Relaxed crystal structures

DyCu4Al8 (I4/mmm), relaxed in r2SCAN:
{"group": "I4/mmm", "cell": {"a": 8.735, "c": 5.089}, "sites": [["Dy", "2a", 0, 0, 0], ["Cu", "8f", 0.25, 0.25, 0.25], ["Al", "8i", 0.3482, 0, 0], ["Al", "8j", 0.281, 0.5, 0]]}

YCu4Al8 (I4/mmm), relaxed in r2SCAN:
{"group": "I4/mmm", "cell": {"a": 8.743, "c": 5.094}, "sites": [["Y", "2a", 0, 0, 0], ["Cu", "8f", 0.25, 0.25, 0.25], ["Al", "8i", 0.3484, 0, 0], ["Al", "8j", 0.2806, 0.5, 0]]}

Ca3ScAl8 (R3m), relaxed in r2SCAN:
{"group": "R3m", "cell": {"a": 5.566, "c": 27.252}, "sites": [["Ca", "3a", 0, 0, 0], ["Ca", "3a", 0, 0, 0.1253], ["Ca", "3a", 0, 0, 0.5008], ["Sc", "3a", 0, 0, 0.6256], ["Al", "3a", 0, 0, 0.3127], ["Al", "3a", 0, 0, 0.8128], ["Al", "9b", 0.1661, 0.8339, 0.8982], ["Al", "9b", 0.168, 0.832, 0.3941]]}

Ca3ScAl8 (P-4m2), relaxed in r2SCAN:
{"group": "P-4m2", "cell": {"a": 5.56, "c": 7.872}, "sites": [["Sc", "1a", 0, 0, 0], ["Ca", "1c", 0.5, 0.5, 0.5], ["Ca", "2g", 0, 0.5, 0.2513], ["Al", "4j", 0.2458, 0, 0.3681], ["Al", "4k", 0.245, 0.5, 0.8813]]}
